Relaxed structures from a DFT study of TiCl4 adsorbed on bare β-Mo2N(001)

They can include metastable forms and reference structures, such as a clean host or a free molecule. Learned potentials proposed many of the starting structures, and made any amorphous part.

A slab (Cl4Mo64N32Ti), relaxed in r2SCAN+rVV10 with the first 48 atoms held:
101
Lattice="12.0144 0 0 0 12.0144 0 0 0 27" pbc="T T F"
Mo 3.004 0 5
Mo 9.011 0 5
Mo 0 3.004 5
Mo 6.007 3.004 5
Mo 3.004 6.007 5
Mo 9.011 6.007 5
Mo 0 9.011 5
Mo 6.007 9.011 5
N 4.505 1.502 5.111
N 10.513 1.502 5.111
N 1.502 4.505 5.111
N 7.509 4.505 5.111
N 4.505 7.509 5.111
N 10.513 7.509 5.111
N 1.502 10.513 5.111
N 7.509 10.513 5.111
Mo 0 0 5.221
Mo 6.007 0 5.221
Mo 3.004 3.004 5.221
Mo 9.011 3.004 5.221
Mo 0 6.007 5.221
Mo 6.007 6.007 5.221
Mo 3.004 9.011 5.221
Mo 9.011 9.011 5.221
Mo 1.502 1.502 6.975
Mo 7.509 1.502 6.975
Mo 4.505 4.505 6.975
Mo 10.513 4.505 6.975
Mo 1.502 7.509 6.975
Mo 7.509 7.509 6.975
Mo 4.505 10.513 6.975
Mo 10.513 10.513 6.975
N 3.004 0 7.085
N 9.011 0 7.085
N 0 3.004 7.085
N 6.007 3.004 7.085
N 3.004 6.007 7.085
N 9.011 6.007 7.085
N 0 9.011 7.085
N 6.007 9.011 7.085
Mo 4.505 1.502 7.196
Mo 10.513 1.502 7.196
Mo 1.502 4.505 7.196
Mo 7.509 4.505 7.196
Mo 4.505 7.509 7.196
Mo 10.513 7.509 7.196
Mo 1.502 10.513 7.196
Mo 7.509 10.513 7.196
Mo 6.016 0.008 9.054
N 1.507 1.5 9.069
N 7.51 1.503 9.062
N 4.498 4.51 9.068
N 10.518 4.511 9.091
N 1.519 7.526 9.064
N 7.507 7.514 9.069
N 4.498 10.506 9.086
N 10.517 10.506 9.069
Mo 12.012 0.004 9.153
Mo 2.997 3.007 9.189
Mo 9 2.993 9.177
Mo 0.023 6.03 9.19
Mo 6.012 6.004 9.152
Mo 3.014 9.021 9.172
Mo 9.015 9.004 9.188
Mo 0.005 3.007 9.301
Mo 6.001 3.006 9.292
Mo 2.98 6 9.321
Mo 9.014 6.013 9.3
Mo 5.994 9.027 9.322
Mo 12.007 8.987 9.32
Mo 3.021 12.001 9.323
Mo 9.012 12.008 9.292
Mo 4.518 1.52 10.939
Mo 7.529 10.525 10.938
Mo 10.505 1.51 10.95
Mo 1.501 4.477 10.962
Mo 7.518 4.498 10.951
Mo 4.58 7.473 11.039
Mo 10.484 7.507 10.962
Mo 1.467 10.588 11.04
Mo 1.507 1.499 11.053
Mo 7.553 1.546 11.052
Mo 4.494 4.47 11.052
Mo 10.469 4.462 11.07
Mo 1.358 7.366 11.116
Mo 7.506 7.515 11.052
Mo 10.478 10.502 11.052
N 6.05 0.043 11.156
N 2.901 8.909 11.225
Mo 4.551 10.555 11.189
N 11.949 0.042 11.284
N 6.05 5.942 11.282
N 2.995 2.99 11.384
N 9.006 2.999 11.392
N 11.909 5.901 11.356
N 8.998 9.002 11.383
Ti 3.217 9.222 13.106
Cl 1.458 7.476 13.605
Cl 4.745 7.462 13.56
Cl 1.469 10.763 13.562
Cl 4.841 10.831 13.652

A slab (Cl4Mo64N32Ti), relaxed in rev-vdW-DF2 with the first 48 atoms held:
101
Lattice="12.0456 0 0 0 12.0456 0 0 0 27.0702" pbc="T T F"
Mo 3.012 0 5.013
Mo 9.034 0 5.013
Mo 0 3.012 5.013
Mo 6.023 3.012 5.013
Mo 3.012 6.023 5.013
Mo 9.034 6.023 5.013
Mo 0 9.034 5.013
Mo 6.023 9.034 5.013
N 4.517 1.506 5.124
N 10.54 1.506 5.124
N 1.506 4.517 5.124
N 7.529 4.517 5.124
N 4.517 7.529 5.124
N 10.54 7.529 5.124
N 1.506 10.54 5.124
N 7.529 10.54 5.124
Mo 0 0 5.235
Mo 6.023 0 5.235
Mo 3.012 3.012 5.235
Mo 9.034 3.012 5.235
Mo 0 6.023 5.235
Mo 6.023 6.023 5.235
Mo 3.012 9.034 5.235
Mo 9.034 9.034 5.235
Mo 1.506 1.506 6.993
Mo 7.529 1.506 6.993
Mo 4.517 4.517 6.993
Mo 10.54 4.517 6.993
Mo 1.506 7.529 6.993
Mo 7.529 7.529 6.993
Mo 4.517 10.54 6.993
Mo 10.54 10.54 6.993
N 3.012 0 7.103
N 9.034 0 7.103
N 0 3.012 7.103
N 6.023 3.012 7.103
N 3.012 6.023 7.103
N 9.034 6.023 7.103
N 0 9.034 7.103
N 6.023 9.034 7.103
Mo 4.517 1.506 7.215
Mo 10.54 1.506 7.215
Mo 1.506 4.517 7.215
Mo 7.529 4.517 7.215
Mo 4.517 7.529 7.215
Mo 10.54 7.529 7.215
Mo 1.506 10.54 7.215
Mo 7.529 10.54 7.215
N 1.505 1.506 9.07
N 7.519 1.503 9.098
N 4.515 4.508 9.098
N 10.536 4.52 9.107
N 1.508 7.537 9.098
N 7.533 7.525 9.107
N 4.518 10.54 9.07
N 10.549 10.542 9.098
Mo 0.022 0.018 9.181
Mo 2.993 2.989 9.181
Mo 9.02 3.014 9.21
Mo 6.025 6.009 9.209
Mo 12.043 6.037 9.209
Mo 9.049 9.032 9.21
Mo 3.03 9.057 9.182
Mo 6.001 12.028 9.18
Mo 3.012 0 9.325
Mo 9.034 0 9.319
Mo 6.038 3.027 9.317
Mo 12.036 3.021 9.326
Mo 3.011 6.023 9.319
Mo 9.034 6.023 9.331
Mo 6.033 9.025 9.326
Mo 12.031 9.019 9.318
Mo 10.523 1.505 10.998
Mo 1.506 4.534 10.998
Mo 7.528 4.517 11.001
Mo 4.517 7.512 10.998
Mo 10.541 7.529 11.001
Mo 7.546 10.541 10.998
Mo 4.514 1.502 11.088
Mo 7.589 1.534 11.09
Mo 10.556 4.502 11.097
Mo 4.545 4.577 11.09
Mo 1.479 7.469 11.09
Mo 7.513 7.545 11.096
Mo 1.509 10.544 11.088
Mo 10.48 10.513 11.09
Mo 1.544 1.469 11.159
Mo 4.479 10.577 11.159
N 11.972 0.006 11.274
N 3.005 3.087 11.275
N 3.018 8.959 11.276
N 6.098 12.04 11.273
N 9.042 3.039 11.412
N 6.051 6.03 11.412
N 12.018 6.016 11.412
N 9.027 9.007 11.412
Ti 3.012 0.001 13.113
Cl 1.349 1.666 13.627
Cl 4.672 1.66 13.56
Cl 1.353 10.388 13.561
Cl 4.676 10.382 13.627

A slab (Cl4Mo64N32Ti), relaxed in vdW-DF2 with the first 48 atoms held:
101
Lattice="12.3616 0 0 0 12.3616 0 0 0 27.7803" pbc="T T F"
Mo 3.091 0 5.144
Mo 9.271 0 5.144
Mo 0 3.091 5.144
Mo 6.181 3.091 5.144
Mo 3.091 6.181 5.144
Mo 9.271 6.181 5.144
Mo 0 9.271 5.144
Mo 6.181 9.271 5.144
N 4.635 1.545 5.259
N 10.817 1.545 5.259
N 1.545 4.635 5.259
N 7.726 4.635 5.259
N 4.635 7.726 5.259
N 10.817 7.726 5.259
N 1.545 10.817 5.259
N 7.726 10.817 5.259
Mo 0 0 5.372
Mo 6.181 0 5.372
Mo 3.091 3.091 5.372
Mo 9.271 3.091 5.372
Mo 0 6.181 5.372
Mo 6.181 6.181 5.372
Mo 3.091 9.271 5.372
Mo 9.271 9.271 5.372
Mo 1.545 1.545 7.177
Mo 7.726 1.545 7.177
Mo 4.635 4.635 7.177
Mo 10.817 4.635 7.177
Mo 1.545 7.726 7.177
Mo 7.726 7.726 7.177
Mo 4.635 10.817 7.177
Mo 10.817 10.817 7.177
N 3.091 0 7.29
N 9.271 0 7.29
N 0 3.091 7.29
N 6.181 3.091 7.29
N 3.091 6.181 7.29
N 9.271 6.181 7.29
N 0 9.271 7.29
N 6.181 9.271 7.29
Mo 4.635 1.545 7.404
Mo 10.817 1.545 7.404
Mo 1.545 4.635 7.404
Mo 7.726 4.635 7.404
Mo 4.635 7.726 7.404
Mo 10.817 7.726 7.404
Mo 1.545 10.817 7.404
Mo 7.726 10.817 7.404
N 1.544 1.546 9.317
N 4.638 10.816 9.317
Mo 0.034 0.026 9.43
N 7.71 1.539 9.351
Mo 3.064 3.057 9.431
N 4.628 4.619 9.351
N 10.813 4.64 9.365
N 1.553 7.743 9.351
N 7.73 7.721 9.365
Mo 3.117 9.306 9.432
N 10.833 10.823 9.352
Mo 6.148 12.336 9.43
Mo 9.251 3.091 9.461
Mo 0 6.201 9.462
Mo 6.181 6.16 9.461
Mo 9.292 9.271 9.461
Mo 3.091 0 9.613
Mo 9.271 0 9.602
Mo 6.212 3.121 9.606
Mo 12.348 3.106 9.615
Mo 3.091 6.181 9.602
Mo 9.271 6.181 9.622
Mo 12.331 9.241 9.606
Mo 6.195 9.256 9.615
Mo 10.803 1.533 11.3
Mo 7.727 4.637 11.308
Mo 1.557 4.651 11.301
Mo 4.624 7.711 11.3
Mo 10.816 7.725 11.308
Mo 7.74 10.829 11.3
Mo 4.636 1.544 11.401
Mo 7.812 1.598 11.397
Mo 10.842 4.612 11.408
Mo 4.688 4.721 11.397
Mo 1.494 7.642 11.397
Mo 7.702 7.751 11.408
Mo 1.545 10.817 11.402
Mo 10.731 10.764 11.397
Mo 1.597 1.497 11.469
Mo 4.583 10.865 11.469
N 6.272 0 11.559
N 12.272 0 11.56
N 3.091 3.182 11.562
N 3.09 9.18 11.562
N 9.291 3.131 11.729
N 6.221 6.199 11.73
N 12.323 6.163 11.73
N 9.253 9.232 11.729
Ti 3.091 0.001 13.499
Cl 1.389 1.706 14.012
Cl 4.785 1.693 13.966
Cl 1.397 10.671 13.967
Cl 4.794 10.658 14.012
